Relaxed surfaces of Sr3SnS4 (Cmmm)

Miller indices refer to the conventional cell with roughly a = 8.5 Å, b = 12.0 Å, c = 4.2 Å. A slab's termination, or an adsorbate's site, needn't be the most stable one. Unless it was free, the lattice is the bulk crystal's, which may come from another functional.

A (010) slab (12 S, 3 Sn and 9 Sr atoms), relaxed in r2SCAN+rVV10 with the first 8 atoms held:
24
Lattice="4.2246 0 0 0 8.4543 0 0 0 30.3504" pbc="T T F"
Sn 0 0 13.675
S 2.112 2.097 13.675
Sr 0 4.227 13.675
S 2.112 6.357 13.675
S 0 0 16.649
Sr 2.112 2.114 16.662
S 0 4.227 16.676
Sr 2.112 6.341 16.662
Sr 0 0 7.751
S 2.112 2.112 7.801
Sn 0 4.227 7.84
S 2.112 6.342 7.801
S 0 4.227 10.575
Sr 2.112 2.088 10.685
Sr 2.112 6.366 10.685
S 0 0 10.766
Sr 0 0 19.659
S 2.112 2.131 19.674
Sn 0 4.227 19.716
S 2.112 6.324 19.674
Sr 2.112 2.11 22.578
S 0 4.227 22.61
Sr 2.112 6.345 22.578
S 0 0 22.67
